Relaxed point defects in Bi2Se3 (Pnma)

Each is one defect in a periodic cell, named by the atoms that it adds and removes. Nearby atoms may have rearranged, and its site needn't be the most stable one. Unless it was free, the lattice is the bulk crystal's, which may come from another functional.

P in place of one Se atom (Bi24PSe35, charge +1), loosely relaxed in r2SCAN+rVV10:
60
Lattice="0 0 11.5408 11.9632 0 0 0 12.3618 0" pbc="T T T"
Bi 7.86 3.124 0.391
Bi 7.893 7.174 0.399
Bi 7.87 11.257 0.376
Se 1.64 11.295 0.505
Se 1.51 3.132 0.623
Se 1.518 7.187 0.608
Se 5.335 7.246 1.526
Se 5.359 11.3 1.488
Se 5.361 3.12 1.564
Bi 0.332 1.006 1.941
Bi 0.114 5.159 1.995
Bi 0.258 9.297 1.97
Se 8.559 1.006 2.244
Se 8.547 5.116 2.315
Se 8.585 9.265 2.276
Bi 6.161 1.025 3.511
Se 2.546 5.168 3.493
Se 2.634 9.297 3.507
Se 2.714 1.051 3.569
Bi 6.173 9.244 3.773
Bi 6.142 5.085 3.915
Se 11.329 3.076 4.172
Se 11.352 7.265 4.217
Se 11.353 11.368 4.205
Se 7.452 11.377 5.109
Se 7.287 2.966 5.242
Se 7.486 7.205 5.173
Bi 1.836 3.133 5.336
Bi 1.895 7.213 5.322
Bi 1.895 11.363 5.358
Bi 10.076 1.064 6.143
Bi 10.105 5.2 6.19
Bi 10.15 9.317 6.177
Se 4.443 5.076 6.412
Se 4.512 9.181 6.423
P 4.106 0.581 7.048
Se 0.583 1.075 7.269
Se 0.637 5.179 7.276
Se 0.664 9.31 7.324
Bi 6.042 11.208 7.537
Bi 5.824 7.108 7.736
Bi 5.615 2.853 7.848
Se 9.358 3.12 8.003
Se 9.421 7.245 8.015
Se 9.403 11.375 8.014
Se 3.313 11.864 8.932
Se 3.287 3.169 9.343
Se 3.41 7.194 9.285
Bi 11.734 3.129 9.54
Bi 11.806 11.396 9.528
Bi 11.811 7.269 9.556
Se 6.614 1.035 10.04
Se 6.615 5.122 10.057
Se 6.67 9.182 10.059
Se 10.441 5.227 10.923
Se 10.486 9.335 10.929
Se 10.479 1.083 10.983
Bi 4.111 1.1 11.146
Bi 4.084 5.163 11.123
Bi 4.231 9.075 11.253

P in place of one Se atom (Bi24PSe35, charge +3), loosely relaxed in r2SCAN+rVV10:
60
Lattice="0 0 11.5408 11.9632 0 0 0 12.3618 0" pbc="T T T"
Bi 7.902 3.141 0.435
Se 1.515 7.104 0.549
Se 1.606 11.163 0.507
Bi 7.953 11.316 0.5
Se 1.621 3.01 0.608
Bi 7.902 7.253 0.555
Se 5.343 11.423 1.391
Se 5.359 3.145 1.474
Se 5.301 7.298 1.475
Bi 0.366 0.917 1.95
Bi 0.222 9.185 1.921
Bi 0.199 5.06 1.966
Se 8.51 1.03 2.301
Se 8.542 5.163 2.331
Se 8.525 9.345 2.385
Bi 6.023 1.077 3.51
Se 2.573 5.056 3.52
Se 2.605 9.166 3.513
Se 2.743 0.914 3.64
Bi 6.103 5.161 3.73
Se 11.163 2.945 4.032
Bi 6.021 9.344 3.955
Se 11.312 7.12 4.19
Se 11.375 11.231 4.177
Se 7.376 3.082 5.101
Se 7.372 7.244 5.152
Se 7.2 11.527 5.214
Bi 1.675 2.97 5.285
Bi 1.84 7.099 5.333
Bi 1.861 11.164 5.377
Bi 10.121 0.861 6.071
Bi 10.12 5.068 6.086
Bi 10.076 9.151 6.167
Se 4.433 5.103 6.45
Se 4.522 9.203 6.495
P 4.046 2.981 7.203
Se 0.614 0.924 7.282
Se 0.604 5.057 7.273
Se 0.585 9.172 7.306
Se 9.55 2.939 7.947
Bi 6.661 3.338 7.871
Bi 5.897 7.179 7.882
Bi 6.019 11.131 7.94
Se 9.347 7.081 7.973
Se 9.343 11.236 7.989
Se 3.469 11.438 9.11
Se 3.147 3.205 9.255
Se 3.405 7.239 9.258
Bi 11.729 7.125 9.538
Bi 11.902 3.006 9.626
Bi 11.746 11.253 9.559
Se 6.699 1.156 9.833
Se 6.656 9.248 9.975
Se 6.617 5.233 10.144
Se 10.449 5.058 10.931
Se 10.421 9.207 10.937
Bi 4.214 1.034 11.002
Se 10.512 0.974 11.024
Bi 4.07 9.331 11.04
Bi 4.068 5.334 11.234

P in place of one Se atom (Bi24PSe35, charge +2, atomic moments summing to 0.6 μB), relaxed in r2SCAN+rVV10:
60
Lattice="0 0 11.5408 11.9632 0 0 0 12.3618 0" pbc="T T T"
Bi 7.859 3.097 0.371
Bi 7.885 7.156 0.41
Bi 7.863 11.267 0.377
Se 1.647 11.308 0.526
Se 1.513 3.14 0.636
Se 1.517 7.187 0.601
Se 5.355 3.115 1.549
Se 5.317 7.252 1.493
Se 5.353 11.289 1.496
Bi 0.329 1.022 1.959
Bi 0.109 5.169 1.988
Bi 0.258 9.292 1.973
Se 8.551 1.01 2.244
Se 8.531 5.119 2.298
Se 8.581 9.239 2.263
Bi 6.148 1.031 3.512
Se 2.538 5.183 3.499
Se 2.645 9.287 3.519
Se 2.725 1.056 3.618
Bi 6.171 9.229 3.75
Bi 6.139 5.081 3.917
Se 11.296 3.082 4.173
Se 11.333 7.27 4.23
Se 11.345 11.368 4.207
Se 7.488 11.363 5.061
Se 7.286 2.967 5.241
Se 7.482 7.187 5.167
Bi 1.799 3.162 5.332
Bi 1.864 7.213 5.332
Bi 1.873 11.331 5.352
Bi 10.086 1.077 6.161
Bi 10.086 5.203 6.216
Bi 10.158 9.312 6.195
Se 4.43 5.065 6.405
Se 4.54 9.184 6.423
P 4.181 0.517 7.128
Se 0.596 1.067 7.293
Se 0.621 5.186 7.299
Se 0.663 9.315 7.352
Bi 6.16 11.12 7.497
Bi 5.825 7.083 7.726
Bi 5.608 2.91 7.87
Se 9.351 3.113 8.024
Se 9.4 7.255 8.029
Se 9.396 11.38 8.035
Se 3.313 11.856 8.943
Se 3.401 7.193 9.265
Se 3.273 3.156 9.35
Bi 11.737 3.129 9.55
Bi 11.801 7.263 9.561
Bi 11.798 11.382 9.585
Se 6.609 1.019 10.045
Se 6.6 5.097 10.023
Se 6.658 9.218 10.013
Se 10.438 5.223 10.932
Se 10.479 1.085 11.013
Se 10.477 9.329 10.956
Bi 4.067 5.172 11.108
Bi 4.122 1.125 11.189
Bi 4.218 9.084 11.223

P in place of one Se atom (Bi48PSe71, charge -1), relaxed in r2SCAN+rVV10:
120
Lattice="-11.9632 0 11.5408 11.9632 0 11.5408 0 12.3618 11.5408" pbc="T T T"
Bi 0.125 1.037 1.971
Se 2.547 1.031 3.471
Se -0.628 3.082 4.242
Bi 1.895 3.056 5.354
Bi -1.871 1.029 6.188
P 4.419 1.026 6.295
Se 0.633 1.03 7.289
Se 0.628 5.146 7.299
Se -2.588 3.086 8.038
Se 3.353 3.083 9.268
Bi -0.173 3.085 9.565
Bi -0.185 7.198 9.565
Se -5.362 1.033 10.007
Se 6.593 1.033 10.009
Se -5.362 5.156 9.994
Se -1.51 1.027 10.91
Se -1.522 5.142 10.927
Se -1.518 9.266 10.923
Bi -7.855 1.028 11.12
Bi 4.089 1.026 11.101
Bi 4.102 5.144 11.096
Bi -4.155 7.232 11.944
Bi -4.132 3.063 12.03
Bi 7.811 3.094 11.952
Se 1.475 11.342 12.147
Se 1.467 3.086 12.164
Se 1.483 7.22 12.155
Se -6.654 3.096 13.087
Se 5.321 3.091 13.079
Se 5.322 7.215 13.087
Bi 0.087 1.037 13.516
Bi 0.149 5.162 13.516
Bi 0.155 9.285 13.526
Se -3.384 1.036 13.842
Se 8.545 1.03 13.798
Se 8.55 5.148 13.801
Se -3.407 5.158 13.813
Se -3.414 9.277 13.8
Se 2.541 1.031 15.026
Se -9.398 5.14 15.033
Se 2.565 5.15 15.035
Se 2.566 9.283 15.031
Bi 6.144 1.038 15.326
Bi -5.812 5.163 15.319
Bi 6.153 5.158 15.331
Bi -5.811 9.28 15.33
Bi 6.151 9.277 15.317
Bi -5.974 1.038 15.504
Se -0.654 3.097 15.78
Se -0.649 7.216 15.776
Se -0.628 11.34 15.783
Se -4.493 3.085 16.689
Se 7.468 3.092 16.702
Se -4.494 7.215 16.707
Se 7.47 7.219 16.705
Se -4.494 11.339 16.702
Bi 1.851 3.089 16.871
Bi -10.106 7.197 16.872
Bi 1.858 7.225 16.87
Bi 1.894 11.365 16.892
Bi -1.875 1.029 17.747
Bi 10.092 5.137 17.736
Bi -1.868 9.284 17.737
Bi -1.882 5.154 17.75
Se 4.464 1.027 17.92
Se -7.515 5.143 17.899
Se 4.467 5.153 17.923
Se -7.497 9.262 17.924
Se 4.449 9.274 17.896
Se 0.626 1.031 18.847
Se 0.622 5.158 18.845
Se 0.63 9.275 18.84
Bi -6.256 2.97 19.174
Bi 5.708 11.439 19.171
Bi 5.785 3.089 19.296
Bi -6.182 7.183 19.301
Bi 5.783 7.226 19.298
Bi -6.177 11.32 19.296
Se -2.602 3.09 19.581
Se -2.592 7.221 19.58
Se 9.371 7.2 19.58
Se -2.587 11.335 19.579
Se 3.378 3.087 20.817
Se -8.589 7.211 20.814
Se 3.375 7.212 20.811
Se -8.584 11.335 20.817
Se 3.354 11.339 20.807
Bi -0.191 3.087 21.09
Bi -0.183 7.21 21.106
Bi -0.172 11.324 21.106
Se -5.36 9.27 21.534
Se -5.357 5.161 21.563
Se 6.606 9.265 21.559
Se -1.528 1.028 22.455
Se -1.518 5.149 22.464
Se -1.52 9.274 22.468
Bi 4.104 9.273 22.635
Bi 4.117 5.14 22.663
Bi -7.844 9.279 22.662
Bi -4.154 7.2 23.487
Bi 7.811 11.336 23.491
Bi -4.131 11.371 23.57
Se 1.476 3.087 23.689
Se 1.485 7.21 23.696
Se 1.467 11.343 23.705
Se 5.321 7.207 24.625
Se -6.651 11.327 24.627
Se 5.321 11.331 24.619
Bi 0.157 5.15 25.068
Bi 0.151 9.274 25.058
Se -3.405 9.27 25.352
Se 2.566 9.273 26.578
Se -0.649 7.206 27.317
Se -0.654 11.325 27.32
Se -4.493 11.347 28.231
Bi 1.852 11.337 28.411
Bi -1.879 9.267 29.293
Se 0.624 9.265 30.388
Se -2.602 11.332 31.123
Bi -0.192 11.323 32.631

P in place of one Se atom (Bi48PSe71, atomic moments summing to 0.5 μB), relaxed in r2SCAN+rVV10:
120
Lattice="-11.9632 0 11.5408 11.9632 0 11.5408 0 12.3618 11.5408" pbc="T T T"
Bi 0.162 1.039 1.97
Se 2.58 1.034 3.504
Se -0.643 3.084 4.233
Bi 1.86 3.091 5.344
Bi -1.871 1.029 6.194
P 4.439 1.023 6.47
Se 0.629 1.037 7.311
Se 0.623 5.148 7.311
Se -2.601 3.087 8.037
Se 3.374 3.066 9.245
Bi -0.204 3.086 9.562
Bi -0.198 7.203 9.555
Se -5.374 1.034 9.981
Se 6.615 1.033 10.022
Se -5.369 5.151 10
Se -1.532 1.034 10.938
Se -1.522 5.151 10.927
Se -1.524 9.269 10.917
Bi -7.884 1.031 11.069
Bi 4.103 1.033 11.093
Bi 4.111 5.141 11.089
Bi -4.143 3.132 11.931
Bi 7.823 3.097 11.962
Bi -4.147 7.239 11.958
Se 1.492 3.096 12.144
Se 1.482 7.213 12.142
Se 1.479 11.332 12.136
Se -6.645 3.097 13.049
Se 5.327 3.101 13.08
Se 5.314 7.216 13.073
Bi 0.191 1.039 13.519
Bi 0.165 5.157 13.521
Bi 0.157 9.278 13.516
Se -3.441 1.036 13.78
Se 8.554 1.036 13.804
Se -3.414 5.139 13.808
Se 8.556 5.16 13.811
Se -3.406 9.272 13.811
Se 2.579 1.033 15.042
Se -9.396 5.148 15.033
Se 2.569 5.157 15.036
Se 2.566 9.279 15.031
Bi -5.83 1.043 15.191
Bi 6.149 1.044 15.318
Bi -5.821 5.167 15.316
Bi 6.146 5.163 15.322
Bi -5.815 9.285 15.321
Bi 6.142 9.279 15.315
Se -0.656 3.094 15.761
Se -0.654 7.215 15.768
Se -0.644 11.341 15.772
Se -4.534 3.066 16.682
Se 7.472 3.102 16.698
Se -4.495 7.213 16.697
Se 7.469 7.228 16.698
Se -4.492 11.342 16.698
Bi 1.841 3.103 16.878
Bi -10.116 7.204 16.875
Bi 1.849 7.228 16.872
Bi 1.86 11.344 16.882
Bi -1.885 1.031 17.732
Bi 10.09 5.145 17.74
Bi -1.884 5.155 17.732
Bi -1.87 9.277 17.737
Se 4.458 1.026 17.906
Se -7.512 5.14 17.911
Se 4.461 5.161 17.91
Se -7.499 9.254 17.911
Se 4.448 9.272 17.911
Se 0.619 1.036 18.84
Se 0.616 5.16 18.834
Se 0.625 9.283 18.849
Bi -6.172 3.018 19.22
Bi 5.781 11.386 19.227
Bi 5.783 3.088 19.272
Bi -6.17 7.176 19.264
Bi 5.79 7.231 19.266
Bi -6.179 11.323 19.273
Se -2.609 3.094 19.565
Se -2.603 7.218 19.57
Se 9.358 7.209 19.574
Se -2.6 11.34 19.576
Se 3.362 3.103 20.783
Se -8.591 7.195 20.788
Se 3.372 7.23 20.793
Se -8.601 11.321 20.782
Se 3.368 11.364 20.791
Bi -0.204 3.088 21.084
Bi -0.198 7.209 21.094
Bi -0.204 11.33 21.105
Se -5.37 9.275 21.539
Se -5.344 5.184 21.577
Se 6.621 9.243 21.578
Se -1.525 1.032 22.459
Se -1.526 5.157 22.458
Se -1.523 9.275 22.465
Bi 4.079 5.168 22.62
Bi -7.885 9.254 22.617
Bi 4.113 9.283 22.635
Bi -4.149 7.195 23.499
Bi -4.147 11.305 23.468
Bi 7.823 11.337 23.503
Se 1.48 3.096 23.677
Se 1.481 7.216 23.683
Se 1.492 11.332 23.684
Se 5.316 7.214 24.613
Se -6.647 11.333 24.591
Se 5.327 11.333 24.621
Bi 0.156 5.16 25.058
Bi 0.164 9.283 25.064
Se -3.416 9.293 25.345
Se 2.567 9.271 26.581
Se -0.656 7.209 27.31
Se -0.655 11.331 27.305
Se -4.541 11.377 28.229
Bi 1.843 11.333 28.423
Bi -1.885 9.268 29.277
Se 0.616 9.27 30.377
Se -2.609 11.338 31.108
Bi -0.202 11.328 32.626

Sn in place of one Bi atom (Bi23Se36Sn, charge +1), relaxed in r2SCAN+rVV10:
60
Lattice="0 0 11.5408 11.9632 0 0 0 12.3618 0" pbc="T T T"
Bi 7.906 3.175 0.422
Bi 7.78 7.271 0.448
Bi 7.925 11.383 0.414
Se 1.525 3.015 0.627
Se 1.461 7.104 0.592
Se 1.504 11.19 0.642
Se 5.255 2.964 1.322
Se 5.293 11.577 1.336
Se 5.273 7.277 1.552
Bi 0.142 5.051 1.949
Bi 0.207 0.951 1.992
Bi 0.123 9.186 1.962
Se 8.578 1.087 2.271
Se 8.472 5.183 2.299
Se 8.467 9.349 2.303
Se 2.596 0.961 3.528
Se 2.549 5.086 3.511
Se 2.539 9.188 3.505
Bi 6.155 1.108 3.802
Bi 6.053 9.348 3.836
Bi 6.057 5.245 3.866
Se 11.32 3.011 4.246
Se 11.306 11.267 4.234
Se 11.296 7.14 4.266
Se 7.469 3.204 5.14
Se 7.368 7.314 5.141
Se 7.462 11.41 5.15
Bi 1.85 3.011 5.343
Bi 1.832 7.129 5.342
Bi 1.842 11.242 5.331
Bi 10.134 0.964 6.221
Bi 10.13 5.079 6.208
Bi 10.12 9.208 6.205
Se 4.515 1.075 6.38
Se 4.437 5.165 6.437
Se 4.418 9.356 6.449
Se 0.656 0.967 7.332
Se 0.635 9.202 7.336
Se 0.646 5.098 7.351
Bi 5.867 3.13 7.708
Bi 5.859 11.373 7.706
Bi 5.725 7.256 7.84
Se 9.41 3.032 8.041
Se 9.33 7.148 8.016
Se 9.415 11.266 8.043
Se 3.332 7.28 9.295
Se 3.488 2.987 9.384
Se 3.481 11.592 9.44
Bi 11.807 3.052 9.586
Bi 11.717 7.174 9.554
Bi 11.807 11.291 9.594
Se 6.977 1.095 9.813
Se 6.6 5.223 10.017
Se 6.608 9.319 10.007
Sn 4.665 1.115 10.908
Se 10.407 5.094 10.94
Se 10.401 9.265 10.947
Se 10.499 0.995 10.969
Bi 4.089 5.205 11.128
Bi 4.117 9.366 11.153

Sn in place of one Bi atom (Bi47Se72Sn, charge -1), relaxed in r2SCAN+rVV10:
120
Lattice="-11.9632 0 11.5408 11.9632 0 11.5408 0 12.3618 11.5408" pbc="T T T"
Bi 0.151 1.038 1.986
Se 2.564 1.03 3.51
Se -0.654 3.087 4.251
Bi 1.849 3.09 5.353
Bi -1.88 1.03 6.225
Se 4.446 1.027 6.39
Se 0.626 1.031 7.322
Se 0.62 5.149 7.318
Se -2.593 3.09 8.065
Se 3.35 3.102 9.271
Bi -0.168 3.089 9.578
Bi -0.18 7.211 9.572
Se -5.357 1.031 10.013
Se 6.56 1.029 10.027
Se -5.356 5.148 10.012
Se -1.496 1.023 10.942
Se -1.514 5.15 10.929
Se -1.512 9.267 10.933
Bi -7.854 1.026 11.121
Sn 4.035 1.022 11.147
Bi 4.085 5.105 11.098
Bi -4.131 3.094 11.985
Bi 7.788 3.064 11.954
Bi -4.135 7.217 11.993
Se 1.484 3.127 12.175
Se 1.482 7.226 12.163
Se 1.485 11.34 12.164
Se -6.63 3.089 13.088
Se 5.337 3.112 13.13
Se 5.335 7.211 13.096
Bi 0.18 1.037 13.52
Bi 0.141 5.164 13.522
Bi 0.149 9.28 13.53
Se -3.407 1.031 13.82
Se 8.547 1.031 13.81
Se -3.401 5.146 13.82
Se 8.564 5.148 13.805
Se -3.399 9.275 13.806
Se -9.399 5.144 15.047
Se 2.559 5.157 15.046
Se 2.563 9.276 15.048
Se 2.581 1.031 15.051
Bi 6.146 1.034 15.332
Bi 6.163 5.143 15.317
Bi -5.801 9.289 15.317
Bi -5.809 1.034 15.357
Bi -5.812 5.157 15.355
Bi 6.151 9.272 15.354
Se -0.648 3.089 15.783
Se -0.653 7.225 15.802
Se -0.655 11.334 15.792
Se -4.498 3.083 16.73
Se 7.481 3.089 16.713
Se -4.48 7.197 16.72
Se 7.485 7.225 16.721
Se -4.48 11.331 16.713
Bi 1.853 3.094 16.885
Bi -10.107 7.206 16.889
Bi 1.853 7.215 16.89
Bi 1.848 11.333 16.894
Bi -1.883 1.03 17.757
Bi -1.883 5.149 17.755
Bi 10.08 5.152 17.759
Bi -1.883 9.269 17.759
Se 4.462 1.03 17.934
Se 4.467 5.142 17.923
Se -7.495 5.162 17.916
Se -7.494 9.279 17.923
Se 4.468 9.257 17.916
Se 0.626 1.031 18.851
Se 0.625 5.153 18.854
Se 0.62 9.274 18.858
Bi 5.794 3.086 19.295
Bi -6.176 7.203 19.289
Bi 5.789 7.205 19.288
Bi -6.168 11.325 19.294
Bi 5.746 11.338 19.35
Bi -6.22 3.069 19.353
Se -2.597 3.091 19.596
Se -2.594 7.207 19.601
Se 9.37 7.215 19.6
Se -2.591 11.334 19.606
Se 3.384 3.089 20.823
Se -8.585 7.21 20.82
Se 3.379 7.206 20.819
Se -8.578 11.328 20.824
Se 3.354 11.313 20.813
Bi -0.185 3.082 21.106
Bi -0.181 7.196 21.112
Bi -0.167 11.318 21.118
Se -5.366 5.151 21.553
Se -5.356 9.276 21.551
Se 6.601 9.27 21.553
Se -1.506 1.023 22.476
Se -1.513 5.139 22.474
Se -1.512 9.259 22.47
Bi 4.089 9.304 22.638
Bi 4.11 5.158 22.66
Bi -7.852 9.255 22.66
Bi -4.135 7.209 23.531
Bi -4.132 11.333 23.527
Bi 7.788 11.363 23.494
Se 1.484 3.097 23.704
Se 1.483 7.211 23.703
Se 1.487 11.309 23.717
Se 5.333 7.206 24.638
Se -6.631 11.33 24.63
Se 5.335 11.311 24.667
Bi 0.148 5.157 25.07
Bi 0.141 9.272 25.061
Se -3.4 9.276 25.36
Se 2.561 9.264 26.587
Se -0.65 7.195 27.341
Se -0.649 11.332 27.323
Se -4.496 11.336 28.268
Bi 1.852 11.33 28.423
Bi -1.877 9.271 29.296
Se 0.629 9.271 30.395
Se -2.595 11.33 31.136
Bi -0.184 11.325 32.648

Sn in place of one Bi atom (Bi47Se72Sn, atomic moments summing to 0.7 μB), relaxed in r2SCAN+rVV10:
120
Lattice="-11.9632 0 11.5408 11.9632 0 11.5408 0 12.3618 11.5408" pbc="T T T"
Bi 0.189 1.074 1.974
Se -0.631 3.116 4.238
Bi 1.868 3.119 5.336
Bi -1.848 1.054 6.212
Se 4.498 1.084 6.375
Se 0.652 1.049 7.309
Se 0.65 5.168 7.323
Se -2.573 3.104 8.052
Se 3.44 3.086 9.307
Bi -0.155 3.098 9.572
Bi -0.169 7.227 9.561
Se 6.757 1.09 9.925
Se -5.332 1.078 10.004
Se -1.484 1.039 10.94
Se -1.495 5.162 10.932
Se -1.488 9.299 10.933
Sn 4.347 1.099 11.007
Bi -7.834 1.075 11.105
Bi 4.135 5.188 11.104
Bi -4.111 3.143 11.97
Bi 7.865 3.147 11.954
Bi -4.113 7.272 11.962
Se 1.528 3.119 12.148
Se 1.512 7.238 12.139
Se 1.516 11.37 12.145
Se 5.332 3.087 13.018
Se -6.612 3.141 13.076
Se 5.347 7.252 13.078
Bi 0.218 1.051 13.51
Bi 0.189 5.169 13.504
Bi 0.192 9.307 13.515
Se -3.381 1.079 13.808
Se 8.582 1.084 13.799
Se -3.392 5.206 13.806
Se 8.566 5.193 13.811
Se -3.4 9.336 13.798
Se 2.613 1.041 15.043
Se -9.363 1.066 15.038
Se -9.376 5.182 15.04
Se 2.602 5.176 15.032
Se 2.606 9.303 15.031
Bi -5.792 1.088 15.325
Bi 6.174 1.087 15.328
Bi -5.798 5.213 15.318
Bi 6.154 5.196 15.33
Bi -5.807 9.343 15.316
Bi 6.157 9.325 15.333
Se -0.62 3.107 15.761
Se -0.62 7.249 15.766
Se -0.624 11.362 15.763
Se 7.496 3.142 16.697
Se -4.465 3.151 16.69
Se 7.475 7.248 16.695
Se -4.484 7.288 16.681
Se -4.468 11.39 16.692
Bi 1.881 3.112 16.867
Bi -10.097 7.233 16.882
Bi 1.88 7.24 16.867
Bi 1.874 11.362 16.867
Bi -1.847 1.053 17.739
Bi -1.842 5.176 17.725
Bi -1.844 9.299 17.733
Bi 10.113 5.173 17.759
Se 4.496 1.075 17.92
Se -7.481 5.193 17.924
Se 4.487 5.191 17.921
Se -7.476 9.323 17.914
Se 4.477 9.333 17.938
Se 0.653 1.058 18.842
Se 0.654 5.181 18.832
Se 0.653 9.295 18.842
Bi -6.128 3.135 19.277
Bi 5.818 3.129 19.291
Bi -6.154 7.253 19.281
Bi 5.799 7.256 19.296
Bi -6.144 11.371 19.285
Bi 5.833 11.388 19.285
Se -2.562 3.126 19.568
Se -2.576 7.234 19.562
Se 9.376 7.236 19.587
Se -2.571 11.351 19.581
Se 3.406 3.139 20.807
Se -8.559 7.254 20.802
Se 3.395 7.273 20.813
Se -8.554 11.378 20.804
Se 3.44 11.454 20.859
Bi -0.156 3.119 21.092
Bi -0.172 7.23 21.094
Bi -0.16 11.343 21.109
Se -5.327 5.206 21.537
Se 6.626 5.206 21.542
Se -5.333 9.318 21.543
Se 6.629 9.328 21.537
Se -1.473 1.061 22.469
Se -1.496 5.172 22.467
Se -1.503 9.286 22.465
Bi 4.123 5.205 22.644
Bi -7.836 9.312 22.643
Bi 4.13 9.354 22.652
Bi -4.114 7.261 23.515
Bi -4.112 11.38 23.516
Bi 7.865 11.399 23.486
Se 1.514 3.135 23.688
Se 1.505 7.242 23.684
Se 1.515 11.32 23.693
Se 5.349 7.269 24.611
Se -6.613 11.377 24.619
Se 5.335 11.444 24.554
Bi 0.166 9.303 25.049
Bi 0.179 5.192 25.059
Se -3.396 9.316 25.359
Se 2.576 9.287 26.579
Se -0.637 7.223 27.335
Se -0.628 11.354 27.317
Se -4.468 11.379 28.237
Bi 1.872 11.349 28.417
Bi -1.849 9.293 29.289
Se 0.649 9.293 30.394
Se -2.569 11.358 31.12
Bi -0.155 11.354 32.637

Ag in place of one Bi atom (AgBi23Se36, charge -2), loosely relaxed in r2SCAN+rVV10:
60
Lattice="0 0 11.5408 11.9632 0 0 0 12.3618 0" pbc="T T T"
Se 1.65 3.392 0.445
Bi 7.772 7.227 0.406
Bi 7.865 3.113 0.461
Se 1.626 10.988 0.479
Bi 7.862 11.352 0.457
Se 1.422 7.166 0.663
Ag 0.812 1.042 1.407
Se 5.327 3.131 1.532
Se 5.329 11.331 1.526
Se 5.297 7.233 1.571
Bi 0.127 5.083 1.929
Bi 0.123 9.267 1.928
Se 8.509 1.041 2.308
Se 8.547 5.181 2.298
Se 8.556 9.27 2.292
Se 2.498 1.016 3.454
Se 2.519 5.143 3.548
Se 2.518 9.242 3.535
Bi 6.063 1.069 3.749
Bi 6.141 5.209 3.816
Bi 6.153 9.299 3.805
Se 11.283 3.055 4.274
Se 11.274 7.201 4.334
Se 11.283 11.331 4.286
Se 7.458 3.122 5.129
Se 7.459 11.402 5.139
Se 7.464 7.262 5.202
Bi 1.829 3.016 5.301
Bi 1.83 11.359 5.289
Bi 1.813 7.186 5.386
Bi 10.114 1.011 6.198
Bi 10.123 5.074 6.162
Bi 10.123 9.319 6.195
Se 4.504 1.01 6.406
Se 4.492 5.116 6.41
Se 4.491 9.263 6.404
Se 0.63 1.018 7.348
Se 0.621 5.128 7.359
Se 0.62 9.261 7.381
Bi 5.871 3.076 7.731
Bi 5.861 11.305 7.729
Bi 5.777 7.196 7.823
Se 9.365 7.192 8.031
Se 9.349 3.04 8.068
Se 9.371 11.369 8.09
Se 3.45 3.09 9.231
Se 3.435 11.363 9.242
Se 3.316 7.224 9.265
Bi 11.712 7.201 9.507
Bi 11.753 3.088 9.61
Bi 11.796 11.331 9.623
Se 6.672 1.038 10.02
Se 6.635 5.168 10.002
Se 6.629 9.268 9.997
Se 10.403 9.292 10.941
Se 10.382 5.135 10.963
Bi 4.161 1.048 11.083
Bi 4.048 5.13 11.105
Bi 4.047 9.316 11.106
Se 10.681 1.028 11.204

Ag in place of one Bi atom (AgBi23Se36), loosely relaxed in r2SCAN+rVV10:
60
Lattice="0 0 11.5408 11.9632 0 0 0 12.3618 0" pbc="T T T"
Bi 7.868 3.152 0.38
Bi 7.838 7.304 0.417
Bi 7.838 11.413 0.402
Se 1.583 11.025 0.509
Se 1.526 7.003 0.655
Se 1.571 2.224 1.529
Se 5.379 3.178 1.497
Se 5.353 7.27 1.547
Se 5.342 11.397 1.561
Ag 11.579 0.434 1.749
Bi 0.166 9.156 1.843
Se 8.581 1.122 2.246
Bi 0.303 4.916 2.206
Se 8.606 5.195 2.252
Se 8.587 9.326 2.254
Se 2.749 1.409 3.454
Se 2.568 9.24 3.458
Se 2.649 5.142 3.608
Bi 6.176 1.127 3.731
Bi 6.225 5.243 3.765
Bi 6.183 9.359 3.782
Se 11.307 11.448 4.03
Se 11.363 7.078 4.202
Se 11.353 3.101 4.389
Se 7.463 11.441 5.141
Se 7.462 3.173 5.233
Se 7.497 7.302 5.176
Bi 1.779 11.358 5.166
Bi 1.888 7.281 5.348
Bi 1.87 3.174 5.562
Bi 10.081 0.971 6.133
Bi 10.118 5.135 6.11
Bi 10.09 9.266 6.191
Se 4.388 1.025 6.316
Se 4.471 5.206 6.397
Se 4.485 9.303 6.361
Se 0.698 9.38 7.13
Se 0.62 0.982 7.267
Se 0.609 5.183 7.372
Bi 5.664 3.099 7.723
Bi 5.817 7.282 7.766
Bi 5.778 11.355 7.752
Se 9.373 3.056 8.008
Se 9.476 7.266 8.022
Se 9.418 11.293 8.005
Se 3.371 7.296 9.251
Se 3.384 11.41 9.255
Bi 11.702 3.033 9.394
Se 3.247 3.147 9.375
Bi 11.845 7.156 9.641
Bi 11.859 11.292 9.59
Se 6.638 5.199 9.932
Se 6.61 1.086 9.997
Se 6.616 9.344 9.976
Se 10.492 0.961 10.915
Se 10.443 9.256 10.916
Se 10.568 5.089 10.966
Bi 4.159 5.272 11.088
Bi 4.023 9.382 11.113
Bi 4.11 1.096 11.153
